Relaxed structures: I4/mcm Ta2Ni(110) on Imm2 Cu2GeTe3(010)

5 cells of Ta2Ni(110) on 4 of Cu2GeTe3(010), with [1-10] along [100]; the film is strained by −1.8% and −2.5% in the plane and +2.4% along its normal. The learned potential PET-MAD placed the film on the substrate, for up to three pairs of terminations. DFT then relaxed up to 6 Å on each side of the interface, with the rest of the substrate held and the rest of the film rigid, and the same atoms of each slab alone.

The interface (16 Cu, 8 Ge, 30 Ni, 60 Ta and 24 Te atoms), relaxed in r2SCAN+rVV10:
138
Lattice="-8.5597 0 0 -4.2799 -11.7723 0 0 0 38.4" pbc="T T F"
Te -10.706 -7.406 7.132
Te -6.427 -7.406 7.132
Te -6.427 -1.52 7.132
Te -2.147 -1.52 7.132
Cu -8.565 -6.286 7.812
Cu -4.285 -6.286 7.812
Cu -8.565 -0.4 7.812
Cu -4.285 -0.4 7.812
Te -8.562 -10.277 9.432
Te -4.283 -10.277 9.432
Ge -10.703 -8.641 9.386
Ge -6.423 -8.641 9.386
Te -8.562 -4.391 9.432
Te -4.283 -4.391 9.432
Ge -6.423 -2.755 9.386
Ge -2.143 -2.755 9.386
Cu -8.558 -11.756 11.511
Cu -4.278 -11.756 11.511
Cu -8.558 -5.87 11.511
Cu -4.278 -5.87 11.511
Te -10.698 -7.237 11.587
Te -6.418 -7.237 11.587
Te -6.418 -1.351 11.587
Te -2.139 -1.351 11.587
Cu -6.471 -3.239 13.185
Cu -2.099 -3.243 13.194
Cu -10.6 -9.134 13.296
Cu -6.542 -9.099 13.324
Te -4.289 -10.258 13.548
Te -4.29 -4.318 13.534
Te -8.559 -4.424 13.704
Te -8.567 -10.516 13.75
Te -10.684 -7.447 15.255
Te -6.454 -7.571 15.381
Ge -4.345 -5.814 15.688
Te -8.447 -0.535 15.819
Ge -8.514 -5.91 15.946
Te -4.276 -0.628 17.136
Ge -6.14 -10.861 17.239
Te -6.437 -3.786 17.317
Te -2.187 -3.825 17.335
Ge -11.072 -11.041 17.445
Cu -10.879 -8.669 17.408
Te -8.32 -8.962 18.116
Te -4.39 -7.349 18.419
Cu -8.582 -5.112 18.377
Cu -4.309 -2.748 18.551
Cu -0.156 -0.364 18.56
Ta -2.958 -0.375 19.739
Ta -11.568 -9.743 19.781
Ta -5.724 -9.736 19.751
Ta -9.998 -7.313 19.814
Ta -5.684 -4.953 19.816
Ta -2.969 -5.01 19.808
Ta -7.276 -2.633 19.772
Ta -1.407 -2.63 19.779
Ta -5.727 -0.38 19.765
Ta -7.202 -7.236 19.901
Ta -8.639 -9.751 20.927
Ta -8.629 -4.98 21.028
Ta -4.34 -2.65 21.125
Ta -8.628 -0.284 21.091
Ta -4.337 -7.352 21.214
Ni -10.748 -10.894 21.933
Ni -6.503 -10.887 21.917
Ni -10.747 -8.549 21.933
Ni -6.499 -8.545 21.946
Ni -10.747 -6.174 21.986
Ni -6.488 -6.155 22.012
Ni -6.489 -3.819 21.971
Ni -2.193 -3.825 21.958
Ni -6.489 -1.468 21.969
Ni -2.205 -1.466 21.968
Ta -4.349 -9.729 22.746
Ta -8.624 -7.374 22.712
Ta -8.621 -2.637 22.74
Ta -4.344 -0.28 22.741
Ta -4.335 -4.981 22.771
Ta -9.999 -9.713 24.17
Ta -7.262 -9.718 24.167
Ta -5.717 -7.363 24.181
Ta -2.978 -7.364 24.176
Ta -9.99 -4.998 24.184
Ta -7.263 -4.991 24.193
Ta -5.71 -2.637 24.186
Ta -2.977 -2.643 24.181
Ta -7.26 -0.29 24.174
Ta -1.438 -0.283 24.172
Ta -4.345 -9.71 25.567
Ta -8.625 -7.355 25.567
Ta -4.345 -5.001 25.567
Ta -8.625 -2.646 25.567
Ta -4.345 -0.292 25.567
Ni -10.767 -10.885 26.403
Ni -6.487 -10.886 26.402
Ni -10.766 -8.531 26.402
Ni -6.488 -8.531 26.403
Ni -10.767 -6.176 26.403
Ni -6.487 -6.177 26.402
Ni -6.487 -3.822 26.403
Ni -2.207 -3.822 26.402
Ni -6.487 -1.468 26.402
Ni -2.208 -1.468 26.403
Ta -8.625 -9.708 27.213
Ta -4.345 -7.353 27.213
Ta -8.625 -4.999 27.213
Ta -4.345 -2.644 27.213
Ta -8.625 -0.29 27.213
Ta -11.542 -9.708 28.593
Ta -5.712 -9.708 28.595
Ta -9.992 -7.354 28.595
Ta -7.262 -7.354 28.593
Ta -5.712 -5 28.595
Ta -2.983 -4.999 28.593
Ta -7.262 -2.645 28.593
Ta -1.432 -2.645 28.595
Ta -5.712 -0.291 28.595
Ta -2.983 -0.29 28.593
Ta -8.628 -9.709 29.93
Ta -4.348 -7.355 29.93
Ta -8.628 -5 29.93
Ta -4.348 -2.646 29.93
Ta -8.628 -0.291 29.93
Ni -10.768 -10.888 30.851
Ni -6.487 -10.888 30.851
Ni -10.767 -8.534 30.851
Ni -6.488 -8.533 30.851
Ni -10.768 -6.179 30.851
Ni -6.487 -6.179 30.851
Ni -6.488 -3.825 30.851
Ni -2.207 -3.825 30.851
Ni -6.487 -1.47 30.851
Ni -2.208 -1.47 30.851
Ta -4.346 -9.708 31.352
Ta -8.626 -7.354 31.352
Ta -4.346 -4.999 31.352
Ta -8.626 -2.645 31.352
Ta -4.346 -0.29 31.352

The strained slab of I4/mcm Ta2Ni(110) alone (30 Ni and 60 Ta atoms), relaxed in r2SCAN+rVV10:
90
Lattice="-8.5597 0 0 -4.2799 -11.7723 0 0 0 25.6" pbc="T T F"
Ta -11.556 -9.69 7.022
Ta -5.685 -9.682 7.022
Ta -9.965 -7.327 7.022
Ta -7.276 -7.336 7.022
Ta -5.685 -4.972 7.022
Ta -2.996 -4.981 7.022
Ta -7.276 -2.627 7.023
Ta -1.406 -2.618 7.022
Ta -5.685 -0.264 7.022
Ta -2.996 -0.272 7.022
Ta -8.62 -9.686 8.081
Ta -4.34 -7.331 8.081
Ta -8.621 -4.977 8.081
Ta -4.341 -2.622 8.081
Ta -8.621 -0.268 8.081
Ni -10.761 -10.863 9.144
Ni -6.481 -10.863 9.138
Ni -10.761 -8.509 9.138
Ni -6.481 -8.509 9.144
Ni -10.761 -6.154 9.144
Ni -6.481 -6.154 9.138
Ni -6.481 -3.8 9.144
Ni -2.201 -3.8 9.138
Ni -6.481 -1.445 9.138
Ni -2.201 -1.445 9.144
Ta -4.341 -9.686 9.893
Ta -8.621 -7.331 9.893
Ta -4.341 -4.977 9.893
Ta -8.621 -2.622 9.893
Ta -4.341 -0.268 9.893
Ta -9.988 -9.684 11.345
Ta -7.254 -9.687 11.344
Ta -5.708 -7.33 11.345
Ta -2.974 -7.333 11.344
Ta -9.988 -4.975 11.345
Ta -7.254 -4.979 11.344
Ta -5.708 -2.621 11.345
Ta -2.974 -2.624 11.344
Ta -7.254 -0.27 11.344
Ta -1.428 -0.266 11.345
Ta -4.34 -9.687 12.733
Ta -8.62 -7.332 12.733
Ta -4.34 -4.978 12.733
Ta -8.62 -2.623 12.733
Ta -4.34 -0.269 12.733
Ni -10.762 -10.862 13.569
Ni -6.481 -10.862 13.568
Ni -10.761 -8.508 13.568
Ni -6.482 -8.508 13.569
Ni -10.762 -6.153 13.569
Ni -6.481 -6.153 13.568
Ni -6.482 -3.799 13.569
Ni -2.202 -3.799 13.568
Ni -6.481 -1.444 13.568
Ni -2.203 -1.444 13.569
Ta -8.62 -9.685 14.379
Ta -4.34 -7.33 14.379
Ta -8.62 -4.976 14.379
Ta -4.34 -2.621 14.379
Ta -8.62 -0.267 14.379
Ta -11.537 -9.685 15.759
Ta -5.707 -9.685 15.761
Ta -9.987 -7.331 15.761
Ta -7.257 -7.33 15.759
Ta -5.707 -4.976 15.761
Ta -2.978 -4.976 15.759
Ta -7.257 -2.622 15.759
Ta -1.427 -2.622 15.761
Ta -5.707 -0.267 15.761
Ta -2.978 -0.267 15.759
Ta -8.623 -9.686 17.096
Ta -4.343 -7.332 17.096
Ta -8.623 -4.977 17.096
Ta -4.343 -2.623 17.096
Ta -8.623 -0.268 17.096
Ni -10.762 -10.865 18.017
Ni -6.482 -10.865 18.016
Ni -10.762 -8.51 18.016
Ni -6.483 -8.51 18.017
Ni -10.762 -6.156 18.017
Ni -6.482 -6.156 18.016
Ni -6.483 -3.801 18.017
Ni -2.202 -3.802 18.016
Ni -6.482 -1.447 18.016
Ni -2.203 -1.447 18.017
Ta -4.341 -9.685 18.518
Ta -8.621 -7.33 18.518
Ta -4.341 -4.976 18.518
Ta -8.621 -2.622 18.518
Ta -4.341 -0.267 18.518

The interface (16 Cu, 8 Ge, 30 Ni, 60 Ta and 24 Te atoms), relaxed in r2SCAN+rVV10:
138
Lattice="-8.5597 0 0 -4.2799 -11.7723 0 0 0 38.4" pbc="T T F"
Te -10.706 -7.406 7.396
Te -6.427 -7.406 7.396
Te -6.427 -1.52 7.396
Te -2.147 -1.52 7.396
Cu -8.565 -6.286 8.076
Cu -4.285 -6.286 8.076
Cu -8.565 -0.4 8.076
Cu -4.285 -0.4 8.076
Te -8.562 -10.277 9.696
Te -4.283 -10.277 9.696
Ge -10.703 -8.641 9.65
Ge -6.423 -8.641 9.65
Te -8.562 -4.391 9.696
Te -4.283 -4.391 9.696
Ge -6.423 -2.755 9.65
Ge -2.143 -2.755 9.65
Cu -8.558 -11.756 11.776
Cu -4.278 -11.756 11.776
Cu -8.558 -5.87 11.776
Cu -4.278 -5.87 11.776
Te -10.698 -7.237 11.852
Te -6.418 -7.237 11.852
Te -6.418 -1.351 11.852
Te -2.139 -1.351 11.852
Te -8.512 -10.08 13.644
Te -4.326 -4.172 13.584
Cu -2.036 -3.148 13.621
Cu -10.79 -8.999 13.706
Cu -6.495 -2.91 13.86
Te -4.359 -10.328 13.97
Cu -6.364 -8.73 13.988
Te -8.487 -4.422 13.963
Ge -4.222 -5.821 15.522
Ge -8.5 -11.67 15.638
Te -10.612 -7.411 15.742
Te -2.328 -1.715 15.707
Te -6.245 -1.485 16.061
Te -6.428 -7.245 16.223
Ge -0.179 -0.019 16.257
Ge -8.776 -5.56 16.443
Te -7.691 -10.131 17.652
Te -4.148 -4.764 18.043
Te -4.041 -9.464 18.069
Te -8.471 -2.683 18.104
Cu -2.51 -2.496 18.127
Cu -8.309 -7.328 18.243
Cu -10.741 -7.343 18.291
Cu -6.02 -0.182 18.377
Ta -5.442 -7.223 19.349
Ta -9.608 -4.994 19.26
Ta -1.131 -0.167 19.262
Ta -5.32 -2.531 19.445
Ta -9.687 -9.574 19.543
Ni -11.8 -10.801 20.073
Ni -7.497 -10.79 20.093
Ni -7.487 -6.064 20.123
Ni -3.26 -6.059 20.076
Ni -7.462 -3.751 20.102
Ni -3.164 -3.71 20.143
Ni -7.492 -1.35 20.053
Ni -3.249 -1.344 20.107
Ni -7.465 -8.434 20.179
Ni -3.266 -8.388 20.198
Ta -1.083 -2.51 20.919
Ta -5.37 -9.628 20.979
Ta -9.656 -7.207 20.984
Ta -5.385 -4.899 21.019
Ta -5.383 -0.185 21.03
Ta -8.27 -4.893 22.338
Ta -2.451 -4.89 22.337
Ta -6.732 -2.535 22.332
Ta -3.986 -2.532 22.334
Ta -8.275 -0.195 22.314
Ta -2.45 -0.17 22.326
Ta -11.028 -9.599 22.366
Ta -8.296 -9.609 22.36
Ta -6.728 -7.251 22.361
Ta -3.998 -7.221 22.358
Ta -1.082 -2.531 23.739
Ta -5.362 -9.601 23.762
Ta -9.642 -7.236 23.77
Ta -5.361 -4.884 23.778
Ta -5.364 -0.186 23.788
Ni -11.784 -10.774 24.577
Ni -7.503 -10.774 24.576
Ni -7.504 -8.419 24.577
Ni -3.223 -8.419 24.576
Ni -7.503 -6.065 24.576
Ni -3.224 -6.065 24.577
Ni -7.504 -3.71 24.577
Ni -3.223 -3.71 24.576
Ni -7.503 -1.356 24.576
Ni -3.224 -1.356 24.577
Ta -9.641 -9.597 25.41
Ta -5.361 -7.243 25.41
Ta -9.641 -4.888 25.41
Ta -5.361 -2.534 25.41
Ta -1.081 -0.179 25.41
Ta -6.724 -9.598 26.769
Ta -4.004 -9.597 26.77
Ta -11.004 -7.243 26.769
Ta -8.284 -7.242 26.77
Ta -6.724 -4.889 26.769
Ta -4.004 -4.888 26.77
Ta -8.284 -2.533 26.77
Ta -2.444 -2.534 26.769
Ta -6.724 -0.18 26.769
Ta -4.004 -0.179 26.77
Ta -9.642 -9.597 28.21
Ta -5.362 -7.242 28.21
Ta -9.642 -4.888 28.21
Ta -5.362 -2.534 28.21
Ta -1.083 -0.179 28.21
Ni -11.782 -10.774 28.962
Ni -7.502 -10.774 28.962
Ni -7.502 -8.42 28.962
Ni -3.223 -8.42 28.962
Ni -7.502 -6.066 28.962
Ni -3.222 -6.065 28.962
Ni -7.502 -3.711 28.962
Ni -3.223 -3.711 28.962
Ni -7.502 -1.357 28.962
Ni -3.222 -1.357 28.962
Ta -5.361 -9.597 30.013
Ta -9.64 -7.243 30.013
Ta -5.361 -4.888 30.013
Ta -1.081 -2.534 30.013
Ta -5.361 -0.179 30.013
Ta -10.964 -9.597 31.06
Ta -8.319 -9.598 31.06
Ta -6.684 -7.242 31.06
Ta -4.04 -7.243 31.06
Ta -8.319 -4.888 31.06
Ta -2.404 -4.888 31.06
Ta -6.684 -2.533 31.06
Ta -4.04 -2.534 31.06
Ta -8.32 -0.18 31.06
Ta -2.404 -0.179 31.06

The strained slab of I4/mcm Ta2Ni(110) alone (30 Ni and 60 Ta atoms), relaxed in r2SCAN+rVV10:
90
Lattice="-8.5597 0 0 -4.2799 -11.7723 0 0 0 25.6" pbc="T T F"
Ta -9.661 -9.603 6.999
Ta -5.381 -7.248 6.999
Ta -9.661 -4.894 6.999
Ta -5.381 -2.539 6.999
Ta -1.101 -0.185 6.999
Ni -11.801 -10.78 7.557
Ni -7.521 -10.78 7.553
Ni -7.521 -8.426 7.557
Ni -3.241 -8.426 7.553
Ni -7.521 -6.071 7.553
Ni -3.241 -6.071 7.557
Ni -7.521 -3.717 7.557
Ni -3.241 -3.717 7.553
Ni -7.521 -1.362 7.553
Ni -3.241 -1.362 7.557
Ta -5.381 -9.603 8.462
Ta -9.661 -7.248 8.462
Ta -5.381 -4.894 8.462
Ta -1.101 -2.539 8.462
Ta -5.381 -0.185 8.462
Ta -11.025 -9.603 9.799
Ta -8.297 -9.603 9.8
Ta -6.745 -7.248 9.799
Ta -4.017 -7.249 9.8
Ta -8.297 -4.894 9.8
Ta -2.465 -4.894 9.799
Ta -6.745 -2.539 9.799
Ta -4.017 -2.54 9.8
Ta -8.297 -0.185 9.8
Ta -2.465 -0.185 9.799
Ta -5.381 -9.603 11.241
Ta -9.661 -7.248 11.241
Ta -5.381 -4.894 11.241
Ta -1.101 -2.539 11.241
Ta -5.381 -0.185 11.241
Ni -11.801 -10.78 12.036
Ni -7.52 -10.78 12.034
Ni -7.521 -8.425 12.036
Ni -3.24 -8.426 12.034
Ni -7.52 -6.071 12.034
Ni -3.241 -6.071 12.036
Ni -7.521 -3.717 12.036
Ni -3.241 -3.717 12.034
Ni -7.52 -1.362 12.034
Ni -3.241 -1.362 12.036
Ta -9.658 -9.603 12.869
Ta -5.378 -7.249 12.869
Ta -9.658 -4.894 12.869
Ta -5.378 -2.54 12.869
Ta -1.098 -0.186 12.869
Ta -6.741 -9.604 14.227
Ta -4.021 -9.603 14.228
Ta -11.021 -7.25 14.227
Ta -8.301 -7.248 14.228
Ta -6.741 -4.895 14.227
Ta -4.021 -4.894 14.228
Ta -8.301 -2.539 14.228
Ta -2.461 -2.541 14.227
Ta -6.741 -0.186 14.227
Ta -4.021 -0.185 14.228
Ta -9.66 -9.603 15.669
Ta -5.38 -7.249 15.669
Ta -9.66 -4.894 15.669
Ta -5.38 -2.54 15.669
Ta -1.1 -0.185 15.669
Ni -11.799 -10.781 16.421
Ni -7.52 -10.781 16.421
Ni -7.519 -8.426 16.421
Ni -3.24 -8.426 16.421
Ni -7.52 -6.072 16.421
Ni -3.24 -6.072 16.421
Ni -7.519 -3.717 16.421
Ni -3.24 -3.717 16.421
Ni -7.52 -1.363 16.421
Ni -3.24 -1.363 16.421
Ta -5.378 -9.603 17.471
Ta -9.658 -7.249 17.471
Ta -5.378 -4.894 17.471
Ta -1.098 -2.54 17.471
Ta -5.378 -0.185 17.471
Ta -10.981 -9.603 18.519
Ta -8.337 -9.604 18.518
Ta -6.701 -7.249 18.519
Ta -4.057 -7.249 18.518
Ta -8.337 -4.895 18.518
Ta -2.422 -4.894 18.519
Ta -6.701 -2.54 18.519
Ta -4.057 -2.54 18.518
Ta -8.337 -0.186 18.518
Ta -2.422 -0.185 18.519

The interface (16 Cu, 8 Ge, 30 Ni, 60 Ta and 24 Te atoms), relaxed in r2SCAN+rVV10:
138
Lattice="-8.5597 0 0 -4.2799 -11.7723 0 0 0 38.4" pbc="T T F"
Te -10.706 -7.406 6.937
Te -6.427 -7.406 6.937
Te -6.427 -1.52 6.937
Te -2.147 -1.52 6.937
Cu -8.565 -6.286 7.617
Cu -4.285 -6.286 7.617
Cu -8.565 -0.4 7.617
Cu -4.285 -0.4 7.617
Te -8.562 -10.277 9.237
Te -4.283 -10.277 9.237
Ge -10.703 -8.641 9.191
Ge -6.423 -8.641 9.191
Te -8.562 -4.391 9.237
Te -4.283 -4.391 9.237
Ge -6.423 -2.755 9.191
Ge -2.143 -2.755 9.191
Cu -8.558 -11.756 11.316
Cu -4.278 -11.756 11.316
Cu -8.558 -5.87 11.316
Cu -4.278 -5.87 11.316
Te -10.698 -7.237 11.392
Te -6.418 -7.237 11.392
Te -6.418 -1.351 11.392
Te -2.139 -1.351 11.392
Te -8.561 -4.255 13.2
Cu -2.164 -2.968 13.347
Te -4.29 -10.261 13.425
Te -8.571 -10.235 13.364
Cu -10.718 -8.866 13.37
Cu -6.422 -8.869 13.367
Te -4.287 -4.364 13.376
Cu -6.403 -2.96 13.352
Te -10.55 -7.193 15.361
Te -6.593 -7.208 15.368
Ge -4.286 -0.108 15.444
Ge -8.562 -5.213 15.614
Te -6.519 -1.768 15.603
Te -2.054 -1.776 15.599
Ge -4.289 -11.703 15.657
Ge -4.294 -5.623 15.733
Cu -9.748 -3.556 17.326
Cu -7.382 -3.549 17.33
Cu -9.883 -8.526 17.37
Cu -7.317 -8.502 17.395
Te -4.266 -9.74 17.68
Te -8.559 -10.977 18.069
Te -4.283 -3.946 18.252
Te -8.564 -6.175 18.744
Ni -10.766 -9.775 19.235
Ni -6.347 -9.771 19.223
Ni -6.394 -4.982 19.201
Ni -2.174 -4.98 19.201
Ni -6.367 -0.325 19.245
Ni -2.198 -0.322 19.249
Ni -10.855 -7.417 19.273
Ni -6.268 -7.416 19.272
Ni -6.35 -2.632 19.274
Ni -2.22 -2.626 19.262
Ta -8.555 -8.717 20.009
Ta -8.57 -3.611 20.006
Ta -4.283 -11.108 20.182
Ta -4.284 -6.157 20.164
Ta -4.282 -1.427 20.155
Ta -11.475 -8.592 21.445
Ta -5.651 -8.594 21.444
Ta -9.959 -6.22 21.437
Ta -7.168 -6.219 21.437
Ta -9.945 -10.935 21.526
Ta -7.184 -10.931 21.525
Ta -5.659 -3.846 21.489
Ta -2.91 -3.846 21.488
Ta -7.189 -1.497 21.497
Ta -1.385 -1.496 21.494
Ta -8.562 -8.548 22.815
Ta -8.566 -3.862 22.815
Ta -4.284 -10.907 22.912
Ta -4.285 -6.213 22.904
Ta -4.284 -1.51 22.902
Ni -10.693 -9.737 23.685
Ni -6.435 -9.736 23.684
Ni -10.695 -7.391 23.668
Ni -6.432 -7.392 23.671
Ni -6.441 -5.037 23.669
Ni -2.129 -5.037 23.67
Ni -6.433 -2.688 23.697
Ni -2.136 -2.688 23.697
Ni -6.425 -0.329 23.711
Ni -2.143 -0.328 23.712
Ta -8.564 -10.922 24.508
Ta -4.284 -8.568 24.508
Ta -8.564 -6.213 24.508
Ta -4.284 -3.859 24.508
Ta -8.564 -1.504 24.508
Ta -11.479 -10.921 25.906
Ta -5.652 -10.924 25.906
Ta -9.932 -8.569 25.906
Ta -7.199 -8.567 25.906
Ta -5.652 -6.215 25.906
Ta -2.919 -6.213 25.906
Ta -9.932 -3.861 25.906
Ta -7.199 -3.858 25.906
Ta -5.652 -1.506 25.906
Ta -2.919 -1.504 25.906
Ta -8.562 -10.921 27.267
Ta -4.282 -8.566 27.267
Ta -8.562 -6.212 27.267
Ta -4.282 -3.858 27.267
Ta -8.562 -1.503 27.267
Ni -10.706 -9.746 28.137
Ni -6.425 -9.745 28.136
Ni -10.704 -7.39 28.136
Ni -6.426 -7.391 28.137
Ni -6.425 -5.035 28.136
Ni -2.146 -5.037 28.137
Ni -6.426 -2.682 28.137
Ni -2.145 -2.681 28.136
Ni -6.425 -0.327 28.136
Ni -2.146 -0.328 28.137
Ta -4.287 -10.922 28.926
Ta -8.566 -8.568 28.926
Ta -4.287 -6.213 28.926
Ta -8.566 -3.859 28.926
Ta -4.287 -1.504 28.926
Ta -7.179 -10.922 30.347
Ta -11.459 -8.567 30.347
Ta -7.179 -6.213 30.347
Ta -2.9 -3.858 30.347
Ta -7.179 -1.504 30.347
Ta -9.955 -10.924 30.35
Ta -5.675 -8.569 30.35
Ta -9.955 -6.215 30.35
Ta -5.675 -3.86 30.35
Ta -1.395 -1.506 30.35
Ta -4.29 -10.923 31.508
Ta -8.57 -8.569 31.508
Ta -4.29 -6.214 31.508
Ta -8.57 -3.86 31.508
Ta -4.29 -1.505 31.508

The strained slab of I4/mcm Ta2Ni(110) alone (30 Ni and 60 Ta atoms), relaxed in r2SCAN+rVV10:
90
Lattice="-8.5597 0 0 -4.2799 -11.7723 0 0 0 25.6" pbc="T T F"
Ni -10.704 -9.764 6.709
Ni -6.422 -9.764 6.706
Ni -10.702 -7.409 6.706
Ni -6.424 -7.409 6.709
Ni -6.422 -5.055 6.706
Ni -2.144 -5.055 6.709
Ni -6.424 -2.7 6.709
Ni -2.143 -2.7 6.706
Ni -6.422 -0.346 6.706
Ni -2.144 -0.346 6.709
Ta -4.283 -10.942 7.52
Ta -8.563 -8.588 7.52
Ta -4.283 -6.234 7.52
Ta -8.563 -3.879 7.52
Ta -4.283 -1.525 7.52
Ta -9.928 -10.942 8.854
Ta -7.198 -10.942 8.854
Ta -11.477 -8.588 8.854
Ta -5.648 -8.587 8.854
Ta -9.928 -6.233 8.854
Ta -7.198 -6.233 8.854
Ta -5.648 -3.878 8.854
Ta -2.918 -3.879 8.854
Ta -7.198 -1.524 8.854
Ta -1.368 -1.524 8.854
Ta -4.282 -10.942 10.249
Ta -8.562 -8.588 10.249
Ta -4.282 -6.233 10.249
Ta -8.562 -3.879 10.249
Ta -4.282 -1.524 10.249
Ni -10.703 -9.765 11.059
Ni -6.423 -9.765 11.055
Ni -10.702 -7.41 11.055
Ni -6.423 -7.41 11.059
Ni -6.423 -5.056 11.055
Ni -2.143 -5.056 11.059
Ni -6.423 -2.701 11.059
Ni -2.143 -2.701 11.055
Ni -6.423 -0.347 11.055
Ni -2.143 -0.347 11.059
Ta -8.562 -10.942 11.882
Ta -4.283 -8.587 11.882
Ta -8.562 -6.233 11.882
Ta -4.283 -3.878 11.882
Ta -8.562 -1.524 11.882
Ta -11.477 -10.941 13.28
Ta -5.651 -10.944 13.28
Ta -9.931 -8.589 13.28
Ta -7.198 -8.587 13.28
Ta -5.651 -6.235 13.28
Ta -2.918 -6.232 13.28
Ta -9.931 -3.88 13.28
Ta -7.198 -3.878 13.28
Ta -5.651 -1.526 13.28
Ta -2.918 -1.524 13.28
Ta -8.56 -10.941 14.641
Ta -4.281 -8.586 14.641
Ta -8.56 -6.232 14.641
Ta -4.281 -3.877 14.641
Ta -8.56 -1.523 14.641
Ni -10.704 -9.765 15.511
Ni -6.423 -9.764 15.51
Ni -10.703 -7.41 15.51
Ni -6.425 -7.411 15.511
Ni -6.423 -5.055 15.51
Ni -2.145 -5.057 15.511
Ni -6.425 -2.702 15.511
Ni -2.143 -2.701 15.51
Ni -6.423 -0.346 15.51
Ni -2.145 -0.348 15.511
Ta -4.285 -10.942 16.3
Ta -8.565 -8.588 16.3
Ta -4.285 -6.233 16.3
Ta -8.565 -3.879 16.3
Ta -4.285 -1.524 16.3
Ta -9.954 -10.943 17.724
Ta -7.178 -10.942 17.721
Ta -11.458 -8.587 17.721
Ta -5.674 -8.589 17.724
Ta -9.954 -6.234 17.724
Ta -7.178 -6.233 17.721
Ta -5.674 -3.88 17.724
Ta -2.898 -3.878 17.721
Ta -7.178 -1.524 17.721
Ta -1.394 -1.526 17.724
Ta -4.289 -10.943 18.882
Ta -8.569 -8.588 18.882
Ta -4.289 -6.234 18.882
Ta -8.569 -3.88 18.882
Ta -4.289 -1.525 18.882
